Relaxed point defects in Ba2ZrS4 (I4/mmm)

Each is one defect in a periodic cell, named by the atoms that it adds and removes. Nearby atoms may have rearranged, and its site needn't be the most stable one. Unless it was free, the lattice is the bulk crystal's, which may come from another functional.

Ba in place of one S atom (Ba17S31Zr8, charge +2, atomic moments summing to 1 μB), loosely relaxed in r2SCAN+rVV10:
56
Lattice="-9.9186 0 0 0 -9.9186 0 -4.9593 -4.9593 15.7607" pbc="T T T"
Zr -9.904 -0.579 0.249
Zr -9.931 -4.168 0.329
S -9.914 -2.352 1.956
S -9.927 -9.03 2.239
Ba -7.193 -7.435 2.315
Ba -2.739 -7.425 2.311
Ba -6.925 -2.509 2.304
Ba -2.987 -2.532 2.304
S -9.929 -5.597 2.352
S -4.95 -9.926 2.538
S -4.965 -5.017 2.524
S -7.424 -2.49 5.246
S -2.482 -2.441 5.241
S -2.627 -7.477 5.289
S -7.297 -7.44 5.29
Ba -9.929 -9.92 5.455
Ba -9.902 -4.946 5.495
Ba -4.948 -9.883 5.693
Ba -4.971 -5.023 5.681
S -9.92 -7.466 7.667
S -7.442 -9.925 7.816
Zr -2.485 -7.445 7.842
S -7.448 -4.965 7.833
S -2.467 -4.965 7.78
S -9.916 -2.483 7.781
Zr -7.436 -2.484 7.799
Zr -2.475 -2.484 7.79
S -2.484 -9.925 7.864
Zr -7.433 -7.448 7.85
S -4.956 -2.499 7.865
S -4.961 -7.441 7.997
Ba -9.927 -5.047 9.948
Ba -9.912 -9.886 9.98
Ba -4.944 -4.92 10.124
Ba -4.966 -9.931 10.154
S -12.4 -12.438 10.372
S -7.43 -12.377 10.379
S -12.311 -7.399 10.418
S -7.543 -7.447 10.418
S -9.956 -10.022 13.099
S -9.9 -5.003 13.084
Ba -11.986 -12.61 13.257
Ba -7.848 -12.566 13.267
S -4.962 -9.624 13.402
Ba -12.333 -7.499 13.422
Ba -7.506 -7.493 13.424
S -4.962 -4.745 13.39
Ba -4.944 -12.186 15.249
Zr -9.942 -9.977 15.644
S -9.917 -7.492 15.583
S -9.932 -12.449 15.703
S -7.341 -9.986 15.713
S -12.512 -9.894 15.749
S -12.449 -4.998 15.719
Zr -9.898 -5.007 15.713
S -7.374 -5.044 15.723

Ba in place of one S atom (Ba17S31Zr8, charge +4), loosely relaxed in r2SCAN+rVV10:
56
Lattice="-9.9186 0 0 0 -9.9186 0 -4.9593 -4.9593 15.7607" pbc="T T T"
Zr -4.954 -9.922 0.042
S -2.419 -9.917 0.048
Zr -0.096 -4.962 0.022
S -0.139 -7.531 0.306
S -0.158 -2.383 0.311
S -7.524 -9.922 0.455
Ba -2.859 -6.949 2.178
Ba -2.857 -2.974 2.188
Ba -7.406 -2.706 2.244
Ba -7.415 -7.209 2.252
S -5.128 -4.962 2.539
S -4.587 -9.93 2.593
S -10.074 -4.961 2.557
Ba -1.582 -9.924 3.16
S -2.151 -7.742 5.136
S -2.152 -2.185 5.141
S -7.46 -7.558 5.302
S -7.466 -2.361 5.3
Ba -9.805 -4.952 5.619
Ba -4.99 -9.915 5.662
Ba -5.108 -4.959 5.67
Ba -9.618 -9.919 6.077
S -2.445 -4.958 7.532
S -4.867 -7.429 7.711
S -4.867 -2.484 7.7
Zr -12.307 -7.444 7.84
S -7.402 -4.96 7.822
Zr -12.308 -2.479 7.842
S -12.344 -9.918 7.908
Zr -7.341 -12.419 7.953
S -9.831 -7.401 7.96
Zr -7.341 -7.424 7.954
S -9.831 -2.508 7.972
S -7.317 -9.918 8.066
Ba -4.845 -4.958 9.922
Ba -9.905 -9.912 10.071
Ba -4.856 -9.917 10.113
Ba -9.895 -4.96 10.113
S -12.393 -12.505 10.364
S -12.383 -7.331 10.363
S -7.25 -12.491 10.465
S -7.263 -7.342 10.467
S -4.749 -4.971 13.033
S -10.062 -9.937 13.064
S -4.988 -9.906 13.267
S -9.987 -4.959 13.286
Ba -12.396 -12.366 13.434
Ba -12.384 -7.483 13.435
Ba -7.522 -12.397 13.504
Ba -7.506 -7.44 13.509
Zr -4.894 -4.96 15.365
Zr -10.068 -9.926 15.506
S -7.568 -9.92 15.574
S -10.049 -12.389 15.727
S -12.512 -9.913 15.704
S -10.041 -7.454 15.721

Zr in place of one S atom (Ba16S31Zr9, charge +2), loosely relaxed in r2SCAN+rVV10:
56
Lattice="-9.9186 0 0 0 -9.9186 0 -4.9593 -4.9593 15.7607" pbc="T T T"
S -2.396 -9.237 0.003
S -5.19 -7.457 0.016
Zr -4.883 -5.017 0.021
Zr -9.808 -4.75 0.034
S -7.355 -4.676 0.019
S -4.557 -2.501 0.012
Zr -9.682 -0.103 0.008
Zr -4.735 -0.04 0.002
Ba -7.377 -7.383 2.238
Ba -7.027 -2.434 2.245
S -10.017 -9.144 2.287
S -10.086 -5.639 2.32
Ba -2.539 -2.637 2.335
Ba -2.977 -7.413 2.526
S -4.853 -10.03 2.588
S -4.966 -4.886 2.605
S -7.548 -2.521 5.21
S -7.447 -7.446 5.305
S -2.412 -2.518 5.308
S -2.491 -7.438 5.434
Ba -9.961 -9.821 5.58
Ba -9.953 -5.064 5.608
Ba -4.94 -9.902 5.706
Ba -4.963 -5.003 5.732
Zr -7.474 -2.489 7.743
S -7.47 -9.933 7.807
S -9.934 -2.506 7.833
S -4.975 -2.483 7.821
S -2.49 -9.934 7.906
Zr -7.441 -7.455 7.869
S -4.979 -7.463 7.927
S -7.448 -4.975 7.867
S -2.514 -4.973 7.948
Zr -12.397 -2.496 7.887
Zr -12.438 -7.451 8.01
S -9.939 -7.443 7.954
Ba -9.92 -9.958 10.025
Ba -9.907 -4.95 10.049
Ba -4.992 -10.025 10.146
Ba -5.006 -4.87 10.17
S -7.446 -12.391 10.33
S -12.374 -12.405 10.459
S -7.372 -7.495 10.461
S -12.524 -7.462 10.555
Ba -8.04 -12.378 13.205
S -9.952 -9.85 13.164
S -9.788 -5.106 13.173
Ba -7.517 -7.635 13.432
S -5.026 -14.045 13.48
Ba -12.262 -12.366 13.505
S -5.061 -10.636 13.476
Ba -12 -7.431 13.519
Zr -5.592 -12.364 15.586
S -7.378 -10.309 15.746
S -12.227 -5.176 15.728
S -5.33 -7.367 15.756

Zr in place of one S atom (Ba16S31Zr9, charge +4), relaxed in r2SCAN+rVV10:
56
Lattice="-9.9186 0 0 0 -9.9186 0 -4.9593 -4.9593 15.7607" pbc="T T T"
S -7.403 -4.537 0.002
S -4.622 -2.481 -0.001
Zr -4.777 -0.005 0
S -9.901 -5.839 2.127
S -9.938 -9.083 2.171
Ba -7.012 -2.426 2.317
Ba -7.202 -7.496 2.381
Ba -2.743 -2.586 2.424
S -4.86 -9.999 2.582
Ba -3.002 -7.398 2.571
S -4.998 -4.901 2.584
S -7.505 -2.506 5.236
S -7.378 -7.448 5.33
S -2.344 -2.496 5.313
S -2.414 -7.44 5.423
Ba -9.929 -9.845 5.637
Ba -4.919 -9.893 5.745
Ba -9.9 -5.051 5.65
Ba -4.951 -5.003 5.753
S -7.434 -9.929 7.827
S -9.897 -2.494 7.848
Zr -7.44 -2.486 7.772
S -4.937 -2.486 7.801
S -12.386 -9.929 7.907
Zr -7.407 -7.455 7.892
S -4.938 -7.452 7.915
S -9.896 -7.447 7.949
S -12.394 -4.967 7.907
S -7.427 -4.972 7.867
Zr -12.367 -2.493 7.864
Zr -12.399 -7.443 7.984
Ba -9.903 -9.957 10.004
Ba -9.893 -4.937 10.013
Ba -4.944 -10.012 10.106
Ba -4.961 -4.885 10.119
S -7.366 -12.386 10.332
S -12.341 -12.417 10.426
S -7.309 -7.48 10.442
S -12.457 -7.439 10.52
Ba -7.962 -12.353 13.182
S -9.961 -9.862 13.172
S -9.816 -5.041 13.176
Ba -7.702 -7.54 13.334
Ba -12.16 -12.463 13.375
Ba -11.973 -7.389 13.44
S -4.978 -14.041 13.583
S -4.936 -10.8 13.63
S -7.376 -14.115 15.757
S -10.173 -12.395 15.759
Zr -5.541 -12.384 15.759
S -7.378 -10.412 15.758
Zr -9.862 -9.978 15.758
Zr -14.792 -9.603 15.759
S -5.769 -7.393 15.758
Zr -14.737 -5.219 15.759
S -12.302 -5.171 15.758

Zr in place of one S atom (Ba16S31Zr9, charge +6), loosely relaxed in r2SCAN+rVV10:
56
Lattice="-9.9186 0 0 0 -9.9186 0 -4.9593 -4.9593 15.7607" pbc="T T T"
S -7.328 -9.916 0.028
S -4.681 -2.464 0.047
S -9.781 -7.485 0.083
S -4.675 -7.466 0.068
S -9.773 -2.426 0.128
S -2.183 -9.922 1.097
Ba -2.258 -6.84 2.082
Ba -2.266 -3.09 2.092
Ba -7.208 -7.253 2.238
Ba -7.205 -2.684 2.24
S -9.717 -4.964 2.495
S -4.793 -4.965 2.511
S -5.346 -9.931 2.745
Zr -3.06 -9.922 3.446
S -2.583 -8.069 4.882
S -2.569 -1.847 4.884
S -7.524 -7.485 5.282
S -7.537 -2.432 5.284
Ba -9.739 -4.953 5.611
Ba -5.189 -4.964 5.604
Ba -9.824 -9.919 5.781
Ba -5.341 -9.914 5.93
S -2.538 -4.957 7.329
S -10.023 -7.405 7.747
S -4.998 -7.407 7.807
S -10.023 -2.506 7.772
S -4.999 -2.515 7.786
Zr -7.52 -7.421 7.887
S -7.499 -4.958 7.887
Zr -7.519 -2.494 7.888
S -7.564 -9.917 7.983
S -2.545 -9.917 7.978
Zr -12.462 -12.442 8.103
Zr -12.457 -7.392 8.103
Ba -5.075 -4.956 10.027
Ba -9.93 -9.916 10.071
Ba -5.083 -9.923 10.08
Ba -9.856 -4.96 10.117
S -7.489 -12.398 10.413
S -7.504 -7.439 10.412
S -12.446 -12.697 10.48
S -12.426 -7.137 10.479
S -9.911 -9.931 13.131
S -4.636 -9.903 13.123
S -5.181 -4.969 13.176
S -9.549 -4.962 13.33
Ba -7.354 -12.351 13.41
Ba -7.34 -7.488 13.404
Ba -12.203 -12.357 13.535
Ba -12.202 -7.478 13.537
S -7.247 -9.919 15.413
Zr -14.751 -4.958 15.494
Zr -14.658 -9.911 15.581
Zr -9.76 -9.919 15.608
S -12.212 -9.929 15.742
Zr -9.767 -4.959 15.756

Zr in place of one S atom (Ba16S31Zr9, charge +3, atomic moments summing to 0.5 μB), loosely relaxed in r2SCAN+rVV10:
56
Lattice="-9.9186 0 0 0 -9.9186 0 -4.9593 -4.9593 15.7607" pbc="T T T"
S -5.191 -7.45 0.002
Zr -4.879 -5.031 0.002
Zr -9.797 -4.687 0.002
S -7.368 -4.608 0.007
S -4.571 -2.502 0
Zr -9.706 -0.153 0
Zr -4.747 -0.034 0
S -9.989 -9.072 2.226
S -10.023 -5.699 2.238
Ba -7.313 -7.405 2.285
Ba -7.012 -2.441 2.277
Ba -2.616 -2.668 2.366
S -4.84 -10.037 2.582
Ba -3.018 -7.407 2.56
S -4.991 -4.901 2.596
S -7.542 -2.528 5.215
S -7.43 -7.448 5.307
S -2.404 -2.525 5.308
S -2.469 -7.442 5.436
Ba -9.961 -9.832 5.6
Ba -9.943 -5.063 5.62
Ba -4.933 -9.911 5.721
Ba -4.965 -5 5.745
Zr -7.47 -2.493 7.748
S -7.468 -9.937 7.8
S -9.93 -2.51 7.828
S -4.969 -2.485 7.824
S -12.404 -9.938 7.904
Zr -7.435 -7.46 7.875
S -4.971 -7.468 7.92
S -9.93 -7.445 7.944
S -7.444 -4.979 7.869
S -2.511 -4.977 7.943
Zr -12.394 -2.5 7.881
Zr -12.43 -7.452 8.009
Ba -9.917 -9.962 10.011
Ba -9.906 -4.948 10.035
Ba -4.985 -10.019 10.137
Ba -5.001 -4.878 10.158
S -7.431 -12.389 10.322
S -7.359 -7.504 10.449
S -12.371 -12.416 10.451
S -12.518 -7.466 10.545
Ba -7.99 -12.368 13.193
S -9.961 -9.866 13.164
S -9.795 -5.084 13.176
Ba -7.583 -7.635 13.389
S -5.023 -14.022 13.534
Ba -12.258 -12.377 13.471
S -5.046 -10.665 13.525
Ba -11.981 -7.408 13.486
Zr -5.568 -12.353 15.743
S -5.507 -7.359 15.749
S -7.366 -14.128 15.757
S -7.372 -10.331 15.751
S -12.251 -5.173 15.757

Zr in place of one S atom (Ba16S31Zr9, charge +5, atomic moments summing to 0.6 μB), loosely relaxed in r2SCAN+rVV10:
56
Lattice="-9.9186 0 0 0 -9.9186 0 -4.9593 -4.9593 15.7607" pbc="T T T"
S -7.33 -9.917 0.027
Zr -4.82 -0.003 0.001
S -9.778 -7.485 0.097
S -4.692 -7.466 0.057
S -4.7 -2.463 0.051
S -9.787 -2.436 0.091
S -2.177 -9.916 1.119
Ba -2.257 -6.835 2.041
Ba -2.268 -3.085 2.046
Ba -7.205 -7.24 2.2
Ba -7.204 -2.687 2.194
S -9.714 -4.955 2.514
S -4.794 -4.964 2.532
S -5.352 -9.929 2.764
Zr -3.065 -9.919 3.438
S -2.569 -8.062 4.877
S -2.563 -1.856 4.88
S -7.519 -7.483 5.284
S -7.529 -2.435 5.283
Ba -9.747 -4.955 5.598
Ba -5.185 -4.964 5.589
Ba -9.84 -9.92 5.78
Ba -5.328 -9.915 5.926
S -2.54 -4.957 7.335
S -10.023 -7.404 7.751
S -4.997 -7.406 7.811
S -10.023 -2.508 7.774
S -4.997 -2.516 7.791
Zr -7.518 -7.422 7.886
S -7.5 -4.959 7.885
Zr -7.519 -2.495 7.882
S -7.566 -9.917 7.972
S -2.545 -9.916 7.995
Zr -12.461 -12.444 8.109
Zr -12.457 -7.388 8.109
Ba -9.918 -9.916 10.087
Ba -5.094 -9.924 10.095
Ba -9.84 -4.961 10.145
Ba -5.083 -4.953 10.053
S -7.489 -12.394 10.405
S -7.496 -7.444 10.408
S -12.436 -12.703 10.479
S -12.422 -7.13 10.478
S -9.904 -9.928 13.116
S -4.64 -9.919 13.103
S -5.175 -4.955 13.163
S -9.55 -4.97 13.315
Ba -7.351 -12.357 13.438
Ba -7.337 -7.479 13.44
Ba -12.211 -12.354 13.578
Ba -12.206 -7.49 13.576
S -7.251 -9.92 15.402
Zr -14.74 -4.963 15.498
Zr -14.655 -9.915 15.58
Zr -9.762 -9.929 15.611
S -12.212 -9.923 15.727

Zr in place of one Ba atom (Ba15S32Zr9, charge +2), loosely relaxed in r2SCAN+rVV10:
56
Lattice="-9.9186 0 0 0 -9.9186 0 -4.9593 -4.9593 15.7607" pbc="T T T"
S -7.429 -4.981 0.012
Zr -4.956 -0.032 0.015
S -2.423 -0.018 0.039
Zr -9.909 -4.958 0.103
Zr -4.949 -5.004 0.108
S -2.471 -4.989 0.131
S -7.473 -9.964 0.168
S -4.92 -2.519 0.213
S -9.901 -7.492 0.259
Ba -7.405 -7.485 2.268
Ba -2.509 -7.498 2.264
Ba -7.453 -2.529 2.297
Ba -2.378 -2.434 2.316
S -4.905 -9.803 2.582
S -5.017 -5.234 2.624
S -9.87 -4.777 2.603
S -9.997 -9.877 3.488
S -7.951 -7.332 5.308
S -1.999 -7.281 5.317
S -2.744 -2.789 5.342
S -7.168 -2.748 5.327
Ba -4.959 -10.221 5.564
Ba -9.917 -4.775 5.641
Zr -9.957 -8.853 5.66
Ba -4.952 -5.039 5.668
S -11.847 -9.905 7.321
S -8.014 -9.899 7.372
S -4.969 -7.799 7.58
Zr -7.465 -2.467 7.797
Zr -2.472 -2.473 7.817
S -7.278 -5.002 7.936
S -9.926 -2.692 7.886
Zr -12.416 -7.485 8.008
Zr -7.445 -7.483 7.989
S -2.683 -5.004 8.023
S -4.968 -12.089 8.052
S -9.933 -7.204 8.125
Ba -9.931 -9.982 10.084
Ba -5.014 -4.847 10.067
Ba -9.92 -4.808 10.173
Ba -4.982 -9.957 10.27
S -7.498 -12.295 10.417
S -12.342 -12.233 10.416
S -12.583 -7.708 10.444
S -7.257 -7.617 10.443
S -4.865 -4.761 13.081
S -9.876 -9.857 13.219
S -9.958 -5.17 13.229
S -4.997 -10.009 13.302
Ba -12.362 -12.304 13.526
Ba -7.452 -12.284 13.542
Ba -7.522 -7.567 13.594
Ba -12.296 -7.549 13.586
Zr -4.938 -4.929 15.44
S -9.912 -12.445 15.625
S -14.872 -7.383 15.748
